Relaxed surfaces of Ti4N5 (I4/m)

Miller indices refer to the conventional cell with roughly a = 6.6 Å, c = 4.2 Å. A slab's termination, or an adsorbate's site, needn't be the most stable one. Unless it was free, the lattice is the bulk crystal's, which may come from another functional.

A (001) slab with Cl added as an adsorbate (ClN20Ti16), relaxed in RPBE with the first 18 atoms held:
37
Lattice="6.7231 0 0 0 6.7231 0 0 0 20.9641" pbc="T T F"
N 3.362 3.362 5.904
N 2.162 0.72 6.138
N 6.004 2.162 6.138
N 0.72 4.562 6.138
N 4.562 6.004 6.138
Ti 4.05 1.368 6.214
Ti 1.368 2.673 6.214
Ti 5.355 4.05 6.214
Ti 2.673 5.355 6.214
N 0 0 8.224
Ti 1.925 0.676 8.184
N 4.08 1.271 8.16
Ti 6.047 1.925 8.184
N 1.271 2.643 8.16
N 5.452 4.08 8.16
Ti 0.676 4.798 8.184
N 2.643 5.452 8.16
Ti 4.798 6.047 8.184
N 2.118 0.749 10.257
Ti 4.014 1.387 10.325
N 5.998 2.109 10.3
Ti 1.466 2.629 10.335
N 3.354 3.36 10.261
Ti 5.256 4.027 10.262
N 0.729 4.625 10.304
Ti 2.659 5.322 10.305
N 4.623 6.002 10.318
Ti 0.706 4.707 12.247
N 4.191 1.196 12.295
Ti 5.975 2.073 12.258
N 1.182 2.646 12.315
N 5.52 4.067 12.321
N 2.608 5.547 12.293
Ti 4.731 6.042 12.27
N 0.017 6.694 12.585
Ti 1.846 0.675 12.657
Cl 2.187 0.87 14.909

A (001) slab with Cl added as an adsorbate (ClN20Ti16), relaxed in RPBE with the first 18 atoms held:
37
Lattice="6.7231 0 0 0 6.7231 0 0 0 20.9641" pbc="T T F"
N 3.362 3.362 5.904
N 2.162 0.72 6.138
N 6.004 2.162 6.138
N 0.72 4.562 6.138
N 4.562 6.004 6.138
Ti 4.05 1.368 6.214
Ti 1.368 2.673 6.214
Ti 5.355 4.05 6.214
Ti 2.673 5.355 6.214
N 0 0 8.224
Ti 1.925 0.676 8.184
N 4.08 1.271 8.16
Ti 6.047 1.925 8.184
N 1.271 2.643 8.16
N 5.452 4.08 8.16
Ti 0.676 4.798 8.184
N 2.643 5.452 8.16
Ti 4.798 6.047 8.184
N 3.362 3.362 10.243
N 2.112 0.716 10.292
Ti 4.061 1.478 10.289
N 5.993 2.106 10.328
Ti 1.385 2.679 10.312
Ti 5.338 4.044 10.312
N 0.73 4.617 10.328
Ti 2.662 5.245 10.289
N 4.611 6.007 10.292
Ti 2.074 0.725 12.239
N 1.235 2.523 12.229
N 5.488 4.2 12.229
Ti 4.649 5.998 12.239
N 4.081 1.207 12.332
N 2.642 5.516 12.332
Ti 6.093 1.913 12.441
Ti 0.63 4.81 12.441
N 0 0 12.62
Cl 0 3.362 14.633
